Relaxed surfaces of MgLiN (F-43m)

Miller indices refer to the conventional cell with roughly a = 5.0 Å. A slab's termination, or an adsorbate's site, needn't be the most stable one. Unless it was free, the lattice is the bulk crystal's, which may come from another functional.

A (111) slab (5 Li, 5 Mg and 5 N atoms), relaxed in r2SCAN with the first 5 atoms held:
15
Lattice="3.5066 0 0 -1.7533 3.0368 0 0 0 27.2039" pbc="T T F"
Mg 0 2.025 11.455
Li 0 0 12.886
N 0 2.025 13.602
Mg 1.753 1.012 14.318
Li 0 2.025 15.749
Li 0 2.025 7.049
N 1.753 1.012 7.942
Mg 0 0 8.583
Li 1.753 1.012 10.031
N 0 0 10.8
N 1.753 1.012 16.523
Mg 0 0 17.177
Li 1.753 1.012 18.624
N 0 0 19.39
Mg 0 2.025 20.063

A (110) slab (9 Li, 9 Mg and 9 N atoms), relaxed in r2SCAN:
27
Lattice="3.5066 0 0 0 4.959 0 0 0 28.3462" pbc="T T F"
Li 0 2.347 6.869
N 1.753 1.187 7.245
Mg 0 0.11 7.316
Mg 1.753 2.482 8.851
N 0 3.724 8.9
Li 1.753 4.947 8.977
Li 0 2.486 10.637
Mg 0 0.019 10.688
N 1.753 1.247 10.673
Li 1.753 0.009 12.429
Mg 1.753 2.489 12.413
N 0 3.731 12.42
Mg 0 0.013 14.173
N 1.753 1.251 14.173
Li 0 2.491 14.173
Li 1.753 0.009 15.917
Mg 1.753 2.489 15.934
N 0 3.731 15.927
Mg 0 0.019 17.658
N 1.753 1.247 17.673
Li 0 2.486 17.709
N 0 3.724 19.447
Li 1.753 4.947 19.37
Mg 1.753 2.482 19.495
Mg 0 0.11 21.031
N 1.753 1.187 21.101
Li 0 2.347 21.477

A (331) slab (10 Li, 10 Mg and 10 N atoms), relaxed in r2SCAN with the first 12 atoms held:
30
Lattice="3.5066 0 0 1.7533 7.6424 0 0 0 25.1279" pbc="T T F"
Li 3.507 3.218 10.573
N 1.753 2.011 10.857
Mg 3.507 0.804 11.142
Li 1.753 6.033 11.711
N 3.507 4.827 11.995
Mg 1.753 3.62 12.28
Li 1.753 1.207 12.848
N 0 0 13.133
Mg 3.507 6.436 13.417
Li 3.507 4.022 13.986
N 1.753 2.816 14.27
Mg 3.507 1.609 14.555
Li 3.507 2.616 7.03
N 1.753 1.256 7.559
Mg 3.507 0.276 7.768
Li 1.753 5.055 8.14
N 3.507 4.005 8.622
Mg 1.753 2.806 8.875
Li 1.753 0.393 9.447
N 1.753 6.854 9.696
Mg 3.507 5.631 9.906
Li 1.753 6.8 15.098
N 3.507 5.653 15.509
Mg 1.753 4.427 15.775
Li 1.753 2.059 16.206
N 3.507 0.769 16.535
Mg 3.507 7.335 16.709
N 1.753 3.449 17.644
Li 3.507 4.652 17.698
Mg 3.507 2.336 17.9

A (211) slab (22 Li, 22 Mg and 22 N atoms), relaxed in r2SCAN with the first 24 atoms held:
66
Lattice="7.0131 0 0 3.5066 8.5893 0 0 0 25.4548" pbc="T T F"
Mg 3.507 2.863 11.209
Mg 7.013 2.863 11.209
N 3.507 5.01 11.209
N 7.013 5.01 11.209
Li 3.507 7.158 11.209
Li 7.013 7.158 11.209
Li 1.753 1.432 12.221
Li 5.26 1.432 12.221
Mg 5.26 5.726 12.221
Mg 8.766 5.726 12.221
N 5.26 7.874 12.221
N 8.766 7.874 12.221
Mg 0 0 13.234
Mg 3.507 0 13.234
N 3.507 2.147 13.234
N 7.013 2.147 13.234
Li 3.507 4.295 13.234
Li 7.013 4.295 13.234
Mg 1.753 2.863 14.246
Mg 5.26 2.863 14.246
N 5.26 5.01 14.246
N 8.766 5.01 14.246
Li 5.26 7.158 14.246
Li 8.766 7.158 14.246
Li 7.013 4.575 6.988
Mg 7.013 0.398 7.252
N 7.013 2.314 7.308
Li 5.5 7.064 8.075
Li 8.526 7.063 8.073
Mg 1.59 3.092 8.211
Mg 5.423 3.091 8.211
N 5.355 5.085 8.262
N 8.671 5.086 8.261
Mg 3.506 5.698 8.853
N 3.507 7.924 8.983
Li 3.506 1.274 9.219
N 7.013 7.851 9.242
Li 7.014 1.506 9.268
Mg 7.013 5.692 9.271
Mg 5.258 8.549 10.139
Mg 8.769 8.55 10.135
N 1.776 2.134 10.156
N 5.238 2.133 10.156
Li 1.829 4.399 10.227
Li 5.184 4.4 10.228
Li 3.61 1.36 15.213
Li 6.91 1.358 15.217
Mg 3.606 5.657 15.323
Mg 6.914 5.657 15.323
N 3.545 7.868 15.309
N 6.975 7.868 15.305
Mg 1.754 0.14 16.1
N 5.26 2.025 16.229
N 1.752 2.179 16.231
Li 8.766 4.359 16.247
Mg 8.766 8.534 16.432
Mg 3.588 2.957 17.015
Mg 6.931 2.957 17.016
N 3.414 4.95 17.315
N 7.104 4.951 17.316
Li 3.42 6.986 17.46
Li 7.098 6.984 17.462
Li 5.259 4.996 17.761
N 8.765 7.563 18.229
Mg 8.766 5.549 18.332
Li 5.256 0.371 19.295

A (110) slab (27 Li, 27 Mg and 27 N atoms), relaxed in r2SCAN:
81
Lattice="3.5066 0 0 0 14.8771 0 0 0 31.8528" pbc="T T F"
Li 0 2.589 7.114
Mg 0 0.122 7.279
N 1.753 1.159 7.335
Li 1.753 4.973 8.81
Mg 1.753 2.494 8.923
Li 1.753 0.047 8.987
N 0 3.65 8.961
Mg 1.753 12.489 8.997
N 0 13.599 8.971
Li 0 7.179 10.366
Mg 0 4.859 10.632
Mg 0 0.026 10.729
N 1.753 1.194 10.74
Li 0 2.445 10.669
N 1.753 6.13 10.651
N 1.753 11.2 10.665
Li 0 12.484 10.709
Mg 0 10.076 10.765
Mg 1.753 7.424 12.282
N 0 8.735 12.347
Mg 1.753 2.477 12.435
Li 1.753 4.954 12.399
Li 1.753 0.01 12.456
N 0 3.691 12.452
Li 1.753 9.886 12.46
Mg 1.753 12.411 12.47
N 0 13.612 12.452
N 1.753 6.232 14.146
Li 0 7.429 14.117
Mg 0 0.005 14.194
N 1.753 1.221 14.196
Li 0 2.489 14.177
Mg 0 4.967 14.156
Mg 0 9.919 14.185
N 1.753 11.145 14.177
Li 0 12.398 14.195
Li 1.753 0.003 15.926
Mg 1.753 2.485 15.926
N 0 3.733 15.926
Li 1.753 4.961 15.926
Mg 1.753 7.435 15.926
N 0 8.695 15.926
Li 1.753 9.906 15.926
Mg 1.753 12.392 15.926
N 0 13.613 15.926
Mg 0 0.005 17.659
N 1.753 1.221 17.657
Li 0 2.489 17.676
Mg 0 4.967 17.696
N 1.753 6.232 17.707
Li 0 7.429 17.736
Mg 0 9.919 17.668
N 1.753 11.145 17.676
Li 0 12.398 17.657
Li 1.753 0.01 19.397
Mg 1.753 2.477 19.418
N 0 3.691 19.401
Li 1.753 9.886 19.392
Mg 1.753 12.411 19.382
N 0 13.612 19.401
Li 1.753 4.954 19.454
N 0 8.735 19.506
Mg 1.753 7.424 19.571
Mg 0 0.026 21.124
N 1.753 1.194 21.113
Mg 0 10.076 21.088
Li 0 12.484 21.144
Li 0 2.445 21.183
Mg 0 4.859 21.22
N 1.753 6.13 21.201
N 1.753 11.2 21.187
Li 0 7.179 21.487
Li 1.753 0.047 22.866
Mg 1.753 2.494 22.93
N 0 3.65 22.891
Mg 1.753 12.489 22.856
N 0 13.599 22.882
Li 1.753 4.973 23.043
N 1.753 1.159 24.517
Mg 0 0.122 24.574
Li 0 2.589 24.739
